Relaxed structures from a DFT study of these cases:
- the sublimation HfCl4(s) → HfCl4(g); chain structure, 2 formula units per primitive cell
- the sublimation 2 HfCl4(s) → Hf2Cl8(g); chain structure, 2 formula units per primitive cell
- gaseous HfCl4 in the saturated vapor over solid HfCl4; chain structure, 2 formula units per primitive cell
- gaseous Hf2Cl8 in the saturated vapor over solid HfCl4; chain structure, 2 formula units per primitive cell
- gaseous Hf2Cl8, the dimer of HfCl4; 2 formula units per primitive cell

They can include metastable forms, forms that only their symmetry keeps from distorting, and reference structures, such as a clean host or a free molecule. Many lattices were held, and may come from another functional.

The crystal (HfCl4), relaxed in rev-vdW-DF2 with the lattice free:
{"group": "P2/c", "cell": {"a": 6.296, "b": 7.348, "c": 6.171, "beta": 108.72}, "sites": [["Cl", "4g", 0.2446, 0.1349, 0.5181], ["Cl", "4g", 0.2712, 0.3911, 0.0042], ["Hf", "2f", 0.5, 0.3359, 0.75]]}

A free molecule (8 Cl and 2 Hf atoms), relaxed in rev-vdW-DF2:
10
pbc="F F F"
Cl -2.657 2.088 0.778
Cl 0.312 3.152 -1.413
Cl -2.491 1.4 -2.695
Cl 2.657 -2.088 -0.778
Cl -0.312 -3.152 1.413
Cl 2.491 -1.4 2.695
Cl -0.549 -0.917 -1.189
Cl 0.549 0.917 1.189
Hf -1.129 1.449 -0.827
Hf 1.129 -1.449 0.827

A free molecule (8 Cl and 2 Hf atoms), relaxed in rev-vdW-DF2:
10
pbc="F F F"
Cl 1.577 2.947 0.741
Cl 2.976 0.439 -1.808
Cl 0.522 2.855 -2.645
Cl -1.711 -2.99 -0.671
Cl -2.883 -0.314 1.82
Cl -0.534 -2.832 2.667
Cl -1.133 0.37 -1.067
Cl 1.181 -0.467 0.973
Hf 1.088 1.423 -0.919
Hf -1.083 -1.432 0.91
